Relaxed surfaces of MgBe2Se3 (Cmc21)

Miller indices refer to the conventional cell with roughly a = 11.5 Å, b = 6.6 Å, c = 6.2 Å. A slab's termination, or an adsorbate's site, needn't be the most stable one. Unless it was free, the lattice is the bulk crystal's, which may come from another functional.

A (100) slab with O added as an adsorbate (8 Be, 4 Mg, 1 O and 12 Se atoms), relaxed in r2SCAN+rVV10 with the first 16 atoms held:
25
Lattice="6.1934 0 0 0 6.637 0 0 0 24.3339" pbc="T T F"
Se 0.891 2.297 5.823
Se 3.987 4.34 5.823
Be 2.894 2.636 6.491
Be 5.991 4.001 6.491
Mg 0.114 1.172 7.959
Mg 3.211 5.465 7.959
Se 3.727 1.345 8.054
Se 0.63 5.292 8.054
Be 3.135 2.253 10.042
Be 0.038 4.384 10.042
Se 0.886 2.311 10.149
Se 3.983 4.326 10.149
Se 3.983 1.007 11.685
Se 0.886 5.63 11.685
Be 0.038 1.065 11.792
Be 3.135 5.572 11.792
Se 3.885 4.635 13.678
Se 0.543 1.956 13.826
Mg 3.14 2.175 13.837
Mg 0.268 4.558 13.993
Be 2.93 5.829 15.222
O 1.568 5.208 15.346
Be 5.665 0.868 15.377
Se 3.644 1.055 16.052
Se 0.177 5.85 16.441

A (100) slab with O added as an adsorbate (8 Be, 4 Mg, 1 O and 12 Se atoms), relaxed in r2SCAN+rVV10 with the first 16 atoms held:
25
Lattice="6.1934 0 0 0 6.637 0 0 0 24.3339" pbc="T T F"
Se 0.891 2.297 5.823
Se 3.987 4.34 5.823
Be 2.894 2.636 6.491
Be 5.991 4.001 6.491
Mg 0.114 1.172 7.959
Mg 3.211 5.465 7.959
Se 3.727 1.345 8.054
Se 0.63 5.292 8.054
Be 3.135 2.253 10.042
Be 0.038 4.384 10.042
Se 0.886 2.311 10.149
Se 3.983 4.326 10.149
Se 3.983 1.007 11.685
Se 0.886 5.63 11.685
Be 0.038 1.065 11.792
Be 3.135 5.572 11.792
Se 0.706 1.949 13.775
Mg 3.258 2.219 13.83
Mg 0.044 4.464 13.833
Se 3.665 4.761 13.825
Be 6.137 0.656 15.36
Be 2.707 5.738 15.654
Se 4.302 1.462 16.076
Se 0.623 5.422 16.062
O 3.416 6.632 16.583

A (100) slab with O added as an adsorbate (8 Be, 4 Mg, 1 O and 12 Se atoms), relaxed in r2SCAN+rVV10 with the first 16 atoms held:
25
Lattice="6.1934 0 0 0 6.637 0 0 0 24.3339" pbc="T T F"
Se 0.891 2.297 5.823
Se 3.987 4.34 5.823
Be 2.894 2.636 6.491
Be 5.991 4.001 6.491
Mg 0.114 1.172 7.959
Mg 3.211 5.465 7.959
Se 3.727 1.345 8.054
Se 0.63 5.292 8.054
Be 3.135 2.253 10.042
Be 0.038 4.384 10.042
Se 0.886 2.311 10.149
Se 3.983 4.326 10.149
Se 3.983 1.007 11.685
Se 0.886 5.63 11.685
Be 0.038 1.065 11.792
Be 3.135 5.572 11.792
O 2.618 3.635 13.836
Se 0.472 1.702 13.864
Mg 0.728 4.252 13.924
Se 3.81 4.981 13.872
Mg 3.11 1.811 13.961
Be 5.923 0.502 15.496
Be 2.873 6.051 15.594
Se 0.899 5.477 16.165
Se 3.993 1.059 16.258

A (100) slab (8 Be, 4 Mg and 12 Se atoms), relaxed in r2SCAN+rVV10 with the first 16 atoms held:
24
Lattice="6.1934 0 0 0 6.637 0 0 0 24.3339" pbc="T T F"
Se 0.891 2.297 5.823
Se 3.987 4.34 5.823
Be 2.894 2.636 6.491
Be 5.991 4.001 6.491
Mg 0.114 1.172 7.959
Mg 3.211 5.465 7.959
Se 3.727 1.345 8.054
Se 0.63 5.292 8.054
Be 3.135 2.253 10.042
Be 0.038 4.384 10.042
Se 0.886 2.311 10.149
Se 3.983 4.326 10.149
Se 3.983 1.007 11.685
Se 0.886 5.63 11.685
Be 0.038 1.065 11.792
Be 3.135 5.572 11.792
Se 0.629 1.97 13.781
Se 3.725 4.664 13.782
Mg 3.213 2.146 13.879
Mg 0.116 4.489 13.876
Be 5.994 0.677 15.344
Be 2.894 5.953 15.348
Se 3.989 1.02 16.013
Se 0.889 5.61 16.018

A (100) slab with S added as an adsorbate (8 Be, 4 Mg, 1 S and 12 Se atoms), relaxed in r2SCAN+rVV10 with the first 16 atoms held:
25
Lattice="6.1934 0 0 0 6.637 0 0 0 24.3339" pbc="T T F"
Se 0.891 2.297 5.823
Se 3.987 4.34 5.823
Be 2.894 2.636 6.491
Be 5.991 4.001 6.491
Mg 0.114 1.172 7.959
Mg 3.211 5.465 7.959
Se 3.727 1.345 8.054
Se 0.63 5.292 8.054
Be 3.135 2.253 10.042
Be 0.038 4.384 10.042
Se 0.886 2.311 10.149
Se 3.983 4.326 10.149
Se 3.983 1.007 11.685
Se 0.886 5.63 11.685
Be 0.038 1.065 11.792
Be 3.135 5.572 11.792
Se 0.63 2.013 13.723
Se 3.773 4.648 13.78
Mg 3.218 2.159 13.908
Mg 0.163 4.548 13.891
Be 2.864 5.728 15.413
Be 1.019 1.082 15.659
Se 3.975 0.847 16.019
Se 0.862 5.612 16.069
S 2.312 2.207 16.726

A (100) slab with S added as an adsorbate (8 Be, 4 Mg, 1 S and 12 Se atoms), relaxed in r2SCAN+rVV10 with the first 16 atoms held:
25
Lattice="6.1934 0 0 0 6.637 0 0 0 24.3339" pbc="T T F"
Se 0.891 2.297 5.823
Se 3.987 4.34 5.823
Be 2.894 2.636 6.491
Be 5.991 4.001 6.491
Mg 0.114 1.172 7.959
Mg 3.211 5.465 7.959
Se 3.727 1.345 8.054
Se 0.63 5.292 8.054
Be 3.135 2.253 10.042
Be 0.038 4.384 10.042
Se 0.886 2.311 10.149
Se 3.983 4.326 10.149
Se 3.983 1.007 11.685
Se 0.886 5.63 11.685
Be 0.038 1.065 11.792
Be 3.135 5.572 11.792
Se 0.774 1.949 13.692
Se 3.672 4.755 13.807
Mg 3.332 2.202 13.886
Mg 0.106 4.452 13.88
Be 0.136 0.97 15.501
Be 3.349 6.076 15.527
Se 4.296 1.271 16.057
S 0.093 4.586 16.265
Se 1.474 6.297 16.656

A (100) slab with S added as an adsorbate (8 Be, 4 Mg, 1 S and 12 Se atoms), relaxed in r2SCAN+rVV10 with the first 16 atoms held:
25
Lattice="6.1934 0 0 0 6.637 0 0 0 24.3339" pbc="T T F"
Se 0.891 2.297 5.823
Se 3.987 4.34 5.823
Be 2.894 2.636 6.491
Be 5.991 4.001 6.491
Mg 0.114 1.172 7.959
Mg 3.211 5.465 7.959
Se 3.727 1.345 8.054
Se 0.63 5.292 8.054
Be 3.135 2.253 10.042
Be 0.038 4.384 10.042
Se 0.886 2.311 10.149
Se 3.983 4.326 10.149
Se 3.983 1.007 11.685
Se 0.886 5.63 11.685
Be 0.038 1.065 11.792
Be 3.135 5.572 11.792
Se 0.947 2.456 13.145
Se 3.824 4.761 13.829
Mg 3.38 2.237 13.994
Mg 0.179 4.76 14.106
S 1.015 2.623 15.414
Be 3.067 6.026 15.456
Be 0.045 0.935 15.858
Se 4.151 1.083 16.104
Se 1.096 5.809 16.212

A (100) slab (8 Be, 4 Mg and 12 Se atoms), relaxed in r2SCAN+rVV10 with the first 16 atoms held:
24
Lattice="6.1934 0 0 0 6.637 0 0 0 24.3339" pbc="T T F"
Se 0.891 2.297 5.823
Se 3.987 4.34 5.823
Be 2.894 2.636 6.491
Be 5.991 4.001 6.491
Mg 0.114 1.172 7.959
Mg 3.211 5.465 7.959
Se 3.727 1.345 8.054
Se 0.63 5.292 8.054
Be 3.135 2.253 10.042
Be 0.038 4.384 10.042
Se 0.886 2.311 10.149
Se 3.983 4.326 10.149
Se 3.983 1.007 11.685
Se 0.886 5.63 11.685
Be 0.038 1.065 11.792
Be 3.135 5.572 11.792
Se 0.557 2 13.798
Mg 3.188 2.214 13.789
Se 3.741 4.702 13.786
Mg 0.112 4.538 13.889
Be 2.841 5.792 15.437
Be 1.301 0.843 15.508
Se 3.37 1.132 16.046
Se 0.826 5.483 16.088
